Relaxed crystal structures

KGeClF2 (P21/m), relaxed in r2SCAN:
{"group": "P2_1/m", "cell": {"a": 5.57, "b": 5.948, "c": 7.018, "beta": 106.95}, "sites": [["K", "2e", 0.1191, 0.25, 0.3232], ["Ge", "2e", 0.374, 0.25, 0.8675], ["Cl", "2e", 0.7897, 0.25, 0.8333], ["F", "4f", 0.2666, 0.0316, 0.6783]]}

Tl2GeF6 (Fm-3m), relaxed in r2SCAN:
{"group": "Fm-3m", "cell": {"a": 8.524}, "sites": [["Tl", "8c", 0.25, 0.25, 0.25], ["Ge", "4a", 0, 0, 0], ["F", "24e", 0.212, 0, 0]]}

RbGeF3 (R3m), relaxed in r2SCAN:
{"group": "R3m", "cell": {"a": 6.898, "c": 7.208}, "sites": [["Rb", "3a", 0, 0, 0], ["Ge", "3a", 0, 0, 0.5066], ["F", "9b", 0.1263, 0.8737, 0.3553]]}

CsGeF3 (R3m), relaxed in r2SCAN:
{"group": "R3m", "cell": {"a": 6.927, "c": 7.692}, "sites": [["Cs", "3a", 0, 0, 0], ["Ge", "3a", 0, 0, 0.5077], ["F", "9b", 0.1264, 0.8736, 0.3681]]}

KGeIF2 (P21/m), relaxed in r2SCAN:
{"group": "P2_1/m", "cell": {"a": 6.406, "b": 6.446, "c": 7.34, "beta": 113.65}, "sites": [["K", "2e", 0.0989, 0.25, 0.3485], ["Ge", "2e", 0.3306, 0.25, 0.8874], ["I", "2e", 0.7304, 0.25, 0.8075], ["F", "4f", 0.2024, 0.0489, 0.6997]]}

Hg2GeF6 (P-1), relaxed in r2SCAN:
{"group": "P-1", "cell": {"a": 5.533, "b": 5.247, "c": 5.704, "alpha": 74.88, "beta": 83.79, "gamma": 70.08}, "sites": [["Hg", "2i", 0.6941, 0.4297, 0.3624], ["Ge", "1a", 0, 0, 0], ["F", "2i", 0.9514, 0.7615, 0.2784], ["F", "2i", -0.0638, 0.7884, 0.8195], ["F", "2i", 0.6676, 0.2014, 1.0084]]}

SrHg2GeF6 (Fm-3m), relaxed in r2SCAN:
{"group": "Fm-3m", "cell": {"a": 8.776}, "sites": [["Hg", "8c", 0.25, 0.25, 0.25], ["Sr", "4b", 0.5, 0.5, 0.5], ["Ge", "4a", 0, 0, 0], ["F", "24e", 0.2068, 0, 0]]}

RbGeClF3 (Cm), relaxed in r2SCAN:
{"group": "Cm", "cell": {"a": 7.687, "b": 7.931, "c": 8.088, "beta": 85.62}, "sites": [["Rb", "2a", 0.53, 0, 0.25], ["Rb", "2a", 0.5863, 0, 0.6953], ["Ge", "2a", 0.0581, 0, 0.0299], ["Ge", "2a", 0.0557, 0, 0.4849], ["Cl", "4b", 0.2541, 0.2148, -0.0417], ["F", "2a", 0.1528, 0, 0.2539], ["F", "2a", -0.0319, 0, 0.6952], ["F", "2a", 0.2773, 0, 0.5344], ["F", "2a", 0.8453, 0, 0.4035], ["F", "4b", 0.0598, 0.2248, 0.4708]]}

RbGeBrF3 (Cm), relaxed in r2SCAN:
{"group": "Cm", "cell": {"a": 7.829, "b": 8.074, "c": 8.285, "beta": 85.23}, "sites": [["Rb", "2a", 0.525, 0, 0.255], ["Rb", "2a", 0.5823, 0, 0.6799], ["Ge", "2a", 0.0576, 0, 0.0393], ["Ge", "2a", 0.0507, 0, 0.4806], ["Br", "4b", 0.2605, 0.2262, 0.9558], ["F", "2a", 0.1519, 0, 0.2545], ["F", "2a", 0.9597, 0, 0.6838], ["F", "2a", 0.2678, 0, 0.5302], ["F", "2a", 0.8464, 0, 0.3966], ["F", "4b", 0.0555, 0.2212, 0.4654]]}

RbGeBrF3 (P1), relaxed in r2SCAN:
{"group": "P1", "cell": {"a": 5.634, "b": 5.193, "c": 8.795, "alpha": 85.08, "beta": 86.42, "gamma": 89.26}, "sites": [["Rb", "1a", 0.535, 0.515, 0.255], ["Rb", "1a", 0.4677, 0.6864, 0.6555], ["Ge", "1a", 0.0075, 0.0728, 0.0667], ["Ge", "1a", 0.001, 0.0988, 0.4575], ["Br", "1a", -0.0464, 0.4838, 0.9119], ["Br", "1a", 0.4366, 0.0392, 0.9884], ["F", "1a", 0.0588, 0.2744, 0.25], ["F", "1a", -0.0507, 0.9303, 0.6393], ["F", "1a", 0.2611, 0.2573, 0.5081], ["F", "1a", 0.7476, 0.9605, 0.3797], ["F", "1a", 0.8208, 0.3709, 0.4991], ["F", "1a", 0.1877, 0.8486, 0.3853]]}

NaGeBrF2 (P21/m), relaxed in r2SCAN:
{"group": "P2_1/m", "cell": {"a": 6.069, "b": 6.806, "c": 5.447, "beta": 96.55}, "sites": [["Na", "2e", -0.1011, 0.25, 0.4096], ["Ge", "2e", 0.2303, 0.25, 0.9416], ["Br", "2e", 0.6257, 0.25, 0.8419], ["F", "4f", 0.1364, 0.0655, 0.7042]]}

Hg3GeF6 (R-3m), relaxed in r2SCAN:
{"group": "R-3m", "cell": {"a": 6.084, "c": 18.829}, "sites": [["Hg", "3a", 0, 0, 0], ["Hg", "6c", 0, 0, 0.1376], ["Ge", "3b", 0, 0, 0.5], ["F", "18h", 0.1415, 0.8585, 0.4453]]}

TlGeClF2 (P21/m), relaxed in PBE:
{"group": "P2_1/m", "cell": {"a": 5.727, "b": 6.252, "c": 7.512, "beta": 106.99}, "sites": [["Tl", "2e", 0.1325, 0.25, 0.3151], ["Ge", "2e", 0.355, 0.25, 0.8614], ["Cl", "2e", 0.7738, 0.25, 0.8487], ["F", "4f", 0.2569, 0.036, 0.6818]]}

LiGeF3 (P63mc), relaxed in PBE:
{"group": "P6_3mc", "cell": {"a": 5.583, "c": 5.271}, "sites": [["Li", "2a", 0, 0, 0], ["Ge", "2b", "1/3", "2/3", 0.038], ["F", "6c", 0.1662, 0.8338, 0.2391]]}

GeF2 (P41212), relaxed in r2SCAN:
{"group": "P4_12_12", "cell": {"a": 4.904, "c": 8.21}, "sites": [["Ge", "4a", 0.0169, 0.0169, 0], ["F", "8b", 0.1307, 0.2754, 0.1498]]}

KGeClF2 (P21/m), relaxed in PBE:
{"group": "P2_1/m", "cell": {"a": 5.677, "b": 6.059, "c": 7.411, "beta": 107.38}, "sites": [["K", "2e", 0.1135, 0.25, 0.3266], ["Ge", "2e", 0.374, 0.25, 0.8553], ["Cl", "2e", 0.7959, 0.25, 0.8418], ["F", "4f", 0.2706, 0.0305, 0.6722]]}
